Relaxed structures: amorphous Ge45As8Se28S19

A learned potential made each cell by melting and quenching, and DFT then relaxed it at 0 K.

A cell of the glass, with its volume free (8 As, 45 Ge, 19 S and 28 Se atoms), relaxed in r2SCAN+rVV10:
100
Lattice="13.6291 0 0 0 13.6291 0 0 0 13.6291" pbc="T T T"
Ge 3.99 5.498 0.026
S 0.425 0.255 0.126
As 3.762 7.989 0.121
S 6.594 11.195 0.184
Ge 1.315 7.819 0.374
Se 9.685 9.278 0.5
Ge 7.842 13.48 0.585
Ge 2.152 3.986 0.735
Ge 2.431 13.167 0.777
As 10.08 1.681 1.416
Ge 12.305 2.808 1.643
Ge 12.172 5.262 1.593
S 0.823 5.827 1.625
S 5.393 5.391 1.734
Se 0.186 9.534 1.68
Ge 7.961 10.369 1.731
As 8.723 5.675 1.867
Se 2.928 2.67 2.497
Se 6.802 2.141 2.566
Ge 4.515 10.232 2.644
S 6.804 8.676 2.668
Ge 8.891 3.313 2.771
As 10.731 6.687 2.879
Se 8.748 12.239 2.942
Se 2.804 12.584 3.105
Ge 4.918 3.881 3.427
Se 3.328 8.096 3.422
Se 13.235 1.995 3.695
Se 12.403 11.971 3.695
Ge 6.446 13.408 3.7
Ge 1.198 8.914 3.775
Ge 11.257 0.525 3.987
Ge 0.853 12.56 4.626
S 9.725 3.353 4.846
Se 13.483 7.254 4.787
S 5.335 10.89 4.846
Ge 6.544 9.03 4.899
Ge 9.495 5.665 4.981
Se 2.596 4.562 5.305
Se 5.544 6.961 5.322
S 1.386 10.45 5.522
S 7.55 0.301 5.783
Se 4.086 1.224 5.837
S 8.58 9.077 5.851
Ge 9.318 12.202 6.047
Ge 1.516 6.415 6.301
S 6.329 3.942 6.396
Ge 7.398 5.999 6.489
Se 11.022 0.403 6.573
Ge 12.681 4.168 6.625
Se 11.003 6.178 6.878
Ge 13.134 9.843 7.133
Ge 0.99 13.344 7.06
Ge 5.722 0.149 7.152
Ge 3.913 3.467 7.197
S 2.841 7.813 7.351
Se 1.089 2.036 7.638
Ge 8.102 2.899 7.557
Ge 12.434 12.341 7.649
Se 5.617 9.512 8.049
Ge 8.002 9.647 7.984
S 0.328 5.757 8.113
S 11.504 3.218 8.471
Ge 5.082 11.781 8.547
Se 8.854 11.766 8.474
Ge 2.58 12.045 8.59
Se 6.217 1.728 8.947
Ge 2.59 6.124 9.042
Ge 7.097 6.516 8.973
Ge 10.763 5.393 9.315
As 0.993 10.227 9.261
Ge 13.149 1.931 9.521
Se 8.908 8.097 9.499
Se 8.383 4.508 9.625
Ge 12.399 13.152 9.98
Se 2.58 0.155 10.248
Ge 1.84 8.095 10.446
Ge 7.537 0.436 10.538
Ge 10.09 0.186 10.816
As 6.133 11.993 10.787
Ge 5.619 6.979 11.013
Se 0.677 3.289 11.145
Se 11.457 10.156 11.164
Ge 13.627 11.349 11.366
S 10.759 2.235 11.48
As 3.962 8.81 11.451
Se 4.817 4.78 11.571
Ge 4.078 12.88 11.877
S 0.278 7.667 12.047
Ge 7.953 9.738 12.153
Se 7.129 1.947 12.387
S 9.501 12.585 12.645
Se 6.92 7.606 12.928
Ge 9.304 2.893 13.035
S 11.618 5.435 13.03
As 9.357 5.395 13.084
S 2.991 11.355 13.174
Ge 0.369 2.51 13.407
Ge 11.334 11.133 13.402
Se 4.188 0.934 13.599

A cell of the glass, with its volume free (8 As, 45 Ge, 19 S and 28 Se atoms), relaxed in r2SCAN+rVV10:
100
Lattice="13.7222 0 0 0 13.7222 0 0 0 13.7222" pbc="T T T"
Se 9.141 3.786 0.489
Ge 2.386 12.997 0.511
Se 1.216 10.957 0.56
S 0.801 0.905 0.769
Ge 13.045 7.994 0.865
Se 7.743 0.307 0.974
Se 11.636 6.07 0.985
Se 0.955 4.164 1.238
S 11.781 9.7 1.585
Ge 7.746 11.578 1.65
Se 8.171 7.341 1.749
Se 4.884 9.441 1.675
Ge 12.557 13.202 1.72
S 11.183 1.447 1.816
Ge 4.83 5.433 2.14
Se 1.29 7.945 2.229
Ge 8.277 5.042 2.306
Ge 4.379 1.353 2.448
S 3.529 12.885 2.4
Ge 1.823 2.229 2.45
Ge 5.979 7.563 2.701
S 9.861 12.023 2.878
S 6.408 4.079 3.034
Ge 1.3 5.713 2.967
Ge 9.179 0.66 3.078
S 9.81 4.573 3.825
Se 3.337 5.098 3.999
Se 0.144 1.756 4.17
Se 6.013 10.967 4.506
S 13.448 5.717 4.551
S 10.819 9.096 4.63
Se 13.577 11.591 4.767
Ge 13.317 9.126 4.948
Ge 6.729 13.258 4.929
Se 4.685 1.058 4.958
Ge 9.472 11.198 5.071
As 6.826 7.15 5.208
Ge 2.677 13.26 5.349
Ge 13.666 3.7 5.483
Ge 8.853 5.578 5.625
Se 2.934 8.689 5.703
Ge 3.896 10.914 5.703
S 10.663 13.616 5.802
Ge 9.993 7.731 6.24
Se 11.53 3.509 6.541
Ge 12.432 12.474 6.609
As 7.817 8.867 6.739
S 8.172 1.911 6.756
S 1.692 3.6 6.875
Se 5.718 4.105 7.11
Ge 5.602 6.509 7.279
S 0.178 0.205 7.447
Ge 12.83 9.312 7.427
Ge 6.369 12.996 7.442
Ge 9.506 0.429 7.705
Ge 8.232 4.075 7.699
Ge 3.37 7.485 7.814
S 11.432 11.025 7.948
As 4.577 11.315 8.01
Ge 3.239 13.466 8.025
Se 11.479 7.431 8.098
Ge 1.513 5.309 8.47
S 8.273 12.47 8.514
As 7.628 7.197 8.58
Ge 12.542 4.026 8.699
S 5.181 0.804 8.777
Se 1.046 9.765 8.808
Ge 13.001 1.57 9.006
Ge 4.527 9.192 9.339
Ge 5.306 3.279 9.551
Se 10.893 0.532 9.651
S 3.036 3.953 9.784
As 6.882 8.965 10.081
Ge 2.01 13.204 10.162
Ge 10.516 3.425 10.257
As 0.207 11.52 10.256
Se 8.36 2.476 10.915
Se 0.562 1.181 11.004
Se 9.784 5.871 11.097
Se 13.574 6.327 11.183
Ge 3.852 10.049 11.545
S 11.555 9.296 11.583
As 5.95 5.546 11.729
Se 5.351 11.915 11.862
Ge 1.427 10.301 11.992
S 11.893 3.206 12.139
Ge 2.49 3.314 12.091
Ge 3.54 13.403 12.079
Ge 8.071 4.467 12.19
Ge 13.539 8.444 12.243
Se 4.492 1.812 12.341
As 6.919 7.745 12.278
Ge 11.773 5.412 12.448
Se 2.993 6.965 12.886
Se 11.8 12.726 13.045
Ge 4.745 8.517 13.18
Se 8.634 10.515 13.262
Ge 4.147 4.938 13.412
Ge 10.948 10.515 13.376
Ge 9.968 0.994 13.524

A cell of the glass, with its volume free (8 As, 45 Ge, 19 S and 28 Se atoms), relaxed in r2SCAN+rVV10:
100
Lattice="13.7075 0 0 0 13.7075 0 0 0 13.7075" pbc="T T T"
Se 4.686 1.605 0.24
S 11.556 11.116 0.435
As 11.168 4.528 0.565
Ge 2.662 9.773 0.775
Se 13.275 0.286 0.862
Ge 13.63 7.648 0.936
Ge 2.603 13.123 1.062
Ge 3.207 3.222 1.203
Ge 13.299 3.716 1.444
Se 4.413 5.286 1.658
S 1.166 11.125 1.718
Se 8.416 13.076 1.653
Ge 5.471 11.404 1.755
Ge 8.078 7.76 1.94
Ge 8.49 1.817 2.007
Ge 12.644 9.811 2.133
Se 8.318 5.27 2.366
Se 10.643 7.913 2.523
Se 4.235 9.158 2.472
As 0.24 5.755 2.601
Ge 13.125 1.706 2.918
S 4.023 12.84 3.013
S 2.427 2.447 3.127
Ge 6.131 4.644 3.234
Ge 10.579 2.106 3.353
Se 6.487 2.304 3.444
Ge 10.173 4.501 3.968
Ge 12.015 6.291 4.091
Ge 3.036 10.89 4.063
Se 10.808 11.403 4.058
Ge 1.907 4.496 4.282
As 7.642 8.947 4.319
Ge 10.06 9.198 4.561
Ge 7.036 11.447 4.689
S 0.261 9.551 4.946
S 0.194 13.12 4.988
Se 9.692 0.804 5.223
S 13.548 3.619 5.343
Ge 5.64 5.955 5.374
Ge 12.722 11.287 5.467
Se 3.67 7.339 5.627
S 4.982 10.878 5.67
S 8.932 4.663 5.87
Ge 13.147 7.709 6.153
As 7.274 7.631 6.375
S 10.817 8.3 6.396
Se 5.34 3.806 6.461
Se 2.525 1.612 6.714
S 8.327 11.363 6.694
Ge 5.143 8.873 6.806
Ge 0.929 13.587 7.086
Ge 10.682 1.526 7.225
Ge 0.915 3.277 7.284
Ge 10.37 4.004 7.454
S 12.127 5.431 7.561
Se 11.907 11.393 7.707
Se 5.479 0.027 7.818
S 1.9 5.231 7.776
Se 2.143 11.722 7.892
Ge 7.687 12.911 8.113
Ge 3.967 4.53 8.208
Ge 12.64 0.529 8.448
Se 0.571 8.379 8.615
Ge 0.22 10.639 8.803
Se 9.003 1.059 8.879
S 5.13 6.322 8.941
As 4.866 9.786 9.117
Se 13.508 2.652 9.277
S 9.501 4.623 9.45
Ge 11.327 5.96 9.562
As 7.254 9.264 9.587
Se 10.689 8.23 9.807
Ge 5.23 0.441 10.124
Ge 3.569 7.785 10.093
Ge 3.906 3.152 10.219
Ge 7.661 11.622 10.162
Se 2.959 0.995 10.532
S 6.138 2.548 10.525
Ge 12.114 13.264 10.787
Se 13.129 5.494 11.044
Se 13.579 11.389 11.061
As 9.809 12.054 11.291
Ge 5.74 5.524 11.353
S 6.223 12.735 11.513
S 3.529 4.765 11.665
Ge 7.165 8.547 11.953
Ge 10.474 7.872 12.137
As 10.704 3.082 12.346
Se 4.992 7.724 12.404
S 8.508 6.808 12.518
Ge 6.217 3.258 12.924
Ge 10.089 10.177 12.859
Ge 11.633 0.844 13.015
Ge 12.213 6.366 13.051
Ge 8.504 2.238 13.202
Se 1.812 8 13.214
Ge 9.337 13.634 13.21
Se 3.922 11.369 13.267
Se 1.329 3.645 13.481
Se 7.743 10.222 13.573

A cell of the glass, with its volume free (8 As, 45 Ge, 19 S and 28 Se atoms), relaxed in r2SCAN+rVV10:
100
Lattice="13.5662 0 0 0 13.5662 0 0 0 13.5662" pbc="T T T"
Ge 5.326 6.189 0.157
Se 11.652 3.04 0.345
Ge 1.85 7.156 0.531
Se 11.125 12.917 0.454
Ge 8.853 12.081 0.63
Ge 9.788 8.388 0.92
Se 3.283 5.375 1.135
S 11.123 6.345 1.237
Ge 1.289 12.608 1.38
Ge 7.971 0.616 1.524
Ge 0.106 10.314 1.579
S 8.089 4.292 1.891
Ge 1.069 2.439 2.199
Ge 6.727 6.159 2.234
Se 5.032 8.91 2.211
S 8.263 10.68 2.247
Ge 5.943 11.159 2.251
Se 5.912 1.216 2.417
Se 0.703 8.066 2.527
S 11.665 10.603 2.706
Se 0.309 4.649 2.798
Se 9.906 0.89 2.976
Ge 9.962 5.389 3.051
Se 8.484 7.537 3.091
S 2.764 12.231 3.105
S 3.116 2.56 3.215
Se 13.303 0.846 3.517
S 5.343 5.686 3.997
Ge 5.496 13.034 4.151
Ge 2.416 8.708 4.379
Ge 2.104 4.689 4.666
Ge 1.458 13.16 4.824
Ge 12.32 3.282 4.915
S 7.752 3.44 4.943
Ge 12.048 10.372 4.916
Ge 3.569 1.08 4.981
Ge 9.012 1.61 4.99
Ge 0.886 10.649 5.441
Se 11.061 8.234 5.5
Se 5.953 9.2 5.739
Ge 6.051 6.816 5.771
Se 1.163 7.064 5.847
Se 7.406 0.205 6.092
S 0.81 3.215 6.182
Se 10.937 1.488 6.44
As 10.641 11.703 6.523
Ge 6.608 2.418 6.592
Se 8.215 6.321 6.583
Se 4.318 2.762 6.746
S 11.496 5.034 6.704
Ge 9.989 9.437 7.233
S 4.476 6.18 7.279
Se 3.449 12.576 7.384
Ge 2.834 8.094 7.481
Ge 7.509 9.248 7.546
Ge 0.096 4.969 7.734
S 0.587 10.312 7.671
Ge 10.731 3.427 8.149
As 0.001 0.429 8.193
Ge 12.483 11.739 8.207
S 7.821 2.885 8.447
Se 7.272 11.455 8.468
Ge 7.498 5.131 8.59
Ge 5.016 11.907 9.011
Se 12.29 7.274 9.144
Ge 2.121 13.369 9.281
Ge 5.317 5.908 9.517
Se 2.353 6.836 9.592
Ge 10.711 8.968 9.574
Se 6.653 8.15 9.661
S 9.256 5.465 9.973
Se 3.799 10.116 10.07
Se 5.612 0.335 10.164
As 12.85 3.892 10.225
Ge 12.771 1.474 10.274
As 3.574 1.633 10.282
As 11.624 11.097 10.429
Se 10.416 1.04 10.479
Ge 8.858 7.584 10.688
Ge 0.472 7.755 10.68
Ge 2.197 11.627 11.067
Ge 0.161 10.141 11.321
As 1.396 4.289 11.526
Ge 6.231 10.463 11.78
S 0.171 0.581 12.111
Se 8.627 11.12 12.106
Se 6.035 4.316 12.437
As 0.141 6.163 12.591
Ge 11.004 5.133 12.718
Ge 10.461 1.305 12.831
As 3.607 1.425 12.77
S 8.285 7.318 12.84
S 2.841 8.795 12.959
S 8.227 1.78 13.1
Ge 1.32 2.304 13.146
Ge 8.397 4.342 13.125
Ge 3.083 12.599 13.188
S 12.711 9.499 13.252
Ge 5.106 8.647 13.357
Se 5.496 12.138 13.479

A cell of the glass, with its volume free (8 As, 45 Ge, 19 S and 28 Se atoms), relaxed in r2SCAN+rVV10:
100
Lattice="13.6358 0 0 0 13.6358 0 0 0 13.6358" pbc="T T T"
Ge 4.848 3.375 0.176
S 2.928 10.954 0.338
Se 11.464 2.829 0.548
Se 10.796 10.018 0.517
Se 1.136 4.298 0.695
Se 11.664 6.402 0.742
Ge 10.947 0.553 0.824
Ge 7.648 1.283 0.984
Ge 2.674 7.394 1.27
Ge 3.391 5.022 1.395
Se 12.764 12.829 1.446
Se 6.761 6.553 1.473
Ge 8.564 11.555 1.501
Se 6.217 13.032 1.487
Ge 0.448 1.397 1.615
Ge 6.371 8.946 1.596
Ge 3.899 9.489 1.775
Se 6.56 3.212 1.899
Se 2.844 0.549 2.018
Ge 13.034 5.227 2.296
Ge 10.878 8.203 2.291
S 9.318 0.691 2.436
S 13.275 9.138 2.607
Ge 0.817 7.199 2.925
Ge 11.349 3.382 3.054
Se 7.9 9.765 3.204
Se 3.053 4.251 3.596
Ge 4.361 2.081 3.692
As 11.402 11.786 4.008
Se 13.265 1.925 4.091
Ge 3.387 10.316 4.104
Se 1.612 11.881 4.142
S 4.891 7.228 4.333
Ge 13.426 10.383 4.609
Se 8.281 6.308 4.753
S 5.18 11.52 4.848
S 1.366 7.197 5.126
Ge 11.935 0.231 5.226
S 10.878 8.544 5.441
Se 6.301 3.408 5.541
Ge 3.272 8.344 5.587
Se 9.856 1.29 5.707
Se 2.957 1.376 5.83
S 11.632 5.243 5.774
Ge 6.585 7.628 5.765
Ge 10.337 10.667 6.013
Ge 6.435 10.101 6.101
Ge 4.508 5.058 6.341
Ge 9.963 6.643 6.404
Ge 13.275 8.888 6.793
Ge 4.932 2.025 6.86
Se 8.259 11.296 6.989
S 13.278 13.499 7.039
Se 1.339 4.975 7.525
Ge 3.814 12.372 7.652
Ge 12.588 4.945 7.835
Se 5.969 6.643 7.803
Se 6.021 0.173 7.91
Ge 10.174 1.72 8.007
S 11.555 10.379 7.955
Ge 3.523 8.3 8.196
Se 1.536 10.177 8.225
Se 5.215 10.25 8.238
S 4.486 3.594 8.444
Ge 12.063 12.462 8.617
Se 8.274 2.89 8.716
As 12.28 2.67 8.841
As 9.638 6.445 8.807
Ge 2.237 3.178 8.986
As 12.025 7.038 8.97
S 10.1 13.367 9.097
Ge 8.21 8.333 9.833
Ge 1.543 0.517 9.893
S 3.565 12.883 10.116
Ge 5.255 1.042 10.203
Ge 1.59 6.635 10.261
Ge 0.912 10.169 10.561
S 9.655 10.031 10.672
Se 13.179 12.207 10.718
S 11.358 3.105 10.804
Ge 9.074 3.603 10.918
Se 2.699 4.546 11.055
As 12.788 6.353 11.195
Ge 5.707 9.576 11.261
S 6.922 13.425 11.374
As 8.996 6.835 11.871
Ge 3.08 9.885 11.905
Ge 0.512 3.745 11.976
Se 6.18 4.128 11.973
S 5.026 7.5 12.028
As 13.252 8.636 12.101
Ge 8.475 1.33 12.224
Se 1.548 1.282 12.308
As 1.904 7.773 12.568
Ge 9.251 9.128 12.632
S 10.023 13.313 12.642
Ge 6.805 6.318 12.736
Ge 5.187 12.547 12.892
S 7.226 10.105 13.397
Ge 3.738 1.072 13.451

A cell of the glass, with its volume free (8 As, 45 Ge, 19 S and 28 Se atoms), relaxed in r2SCAN+rVV10:
100
Lattice="13.7038 0 0 0 13.7038 0 0 0 13.7038" pbc="T T T"
Se 11.346 7.079 0.16
S 10.511 11.039 0.422
Se 4.329 6.577 0.52
As 3.358 0.709 0.702
Ge 3.705 3.133 0.706
Se 6.103 3.425 0.69
S 3.142 10.253 1.053
S 13.652 12.748 1.114
Ge 11.061 13.074 1.402
Se 12.077 3.267 1.57
Ge 6.703 1.312 1.689
Se 6.78 8.411 1.797
Ge 13.647 5.418 2.009
Se 8.923 5.291 2.244
Ge 1.542 0.342 2.313
Ge 10.6 7.003 2.425
Ge 4.988 13.292 2.37
Ge 3.216 4.234 2.89
Ge 2.081 9.644 2.935
Ge 0.003 2.172 3.019
As 8.77 1.469 3.083
S 13.561 10.12 3.143
S 1.818 7.46 3.154
Ge 10.207 3.517 3.268
Ge 6.493 6.396 3.253
As 10.147 9.256 3.285
Ge 3.892 6.564 3.458
S 12.266 6.228 3.699
S 1.111 4.049 3.846
Ge 7.717 9.34 3.755
Ge 7.227 11.776 4.044
S 4.776 3.094 4.179
Ge 4.467 0.812 4.545
Se 3.226 10.995 4.493
Ge 1.233 12.541 4.461
Se 12.473 1.25 4.798
Se 9.494 12.422 4.875
S 7.182 7.625 5.225
Ge 7.908 2.067 5.314
Ge 13.251 9.517 5.333
Ge 11.451 3.445 5.572
As 10.874 8.853 5.57
Se 2.356 0.866 5.672
Se 7.326 4.389 5.952
Se 3.696 6.044 6.024
S 1.028 8.169 6.235
Ge 10.303 6.407 6.336
As 6.195 0.647 6.369
Ge 4.872 3.935 6.434
Ge 5.049 8.155 6.497
Ge 6.555 11.725 6.484
Ge 10.05 10.976 6.697
Se 13.701 11.484 6.688
Se 9.711 2.014 6.952
Se 12.453 5.712 7.565
S 8.063 10.679 7.767
Se 4.635 11.395 7.964
Ge 3.032 1.031 8.126
S 9.094 7.406 8.078
Ge 1.098 9.445 8.211
Ge 5.528 1.944 8.446
Ge 8.052 3.439 8.366
Ge 11.868 11.596 8.411
S 12.414 9.201 8.628
Se 5.85 7.308 8.701
S 1.826 2.895 8.763
S 1.563 13.239 9.065
Ge 9.221 5.566 9.307
As 11.942 2.098 9.363
Se 1.642 6.643 9.618
S 6.913 0.188 9.687
As 11.603 5.834 9.741
Ge 0.551 1.401 9.789
Ge 5.7 12.005 10.027
Ge 3.966 6.946 10.111
Se 9.507 12.477 10.602
Ge 12.462 8.187 10.749
Ge 10.485 0.893 10.9
Se 4.696 4.853 11.009
Se 8.754 2.501 11.119
As 12.373 3.939 11.066
S 10.257 9.162 11.08
S 6.988 10.648 11.198
Se 4.049 8.979 11.417
Se 13.265 11.552 11.46
Se 8.486 5.906 11.614
Ge 6.133 1.209 11.786
Se 4.265 12.802 11.753
Ge 0.832 5.901 11.923
Ge 10.934 11.142 11.959
Se 1.193 1.526 12.12
Ge 10.099 4.126 12.607
Ge 13.407 13.548 12.748
Ge 3.115 4.984 12.798
S 11.375 0.845 13.035
Ge 9.195 8.026 12.988
Ge 5.999 11.499 13.187
Se 0.76 7.896 13.384
Ge 3.005 8.413 13.449
Se 7.607 13.695 13.475
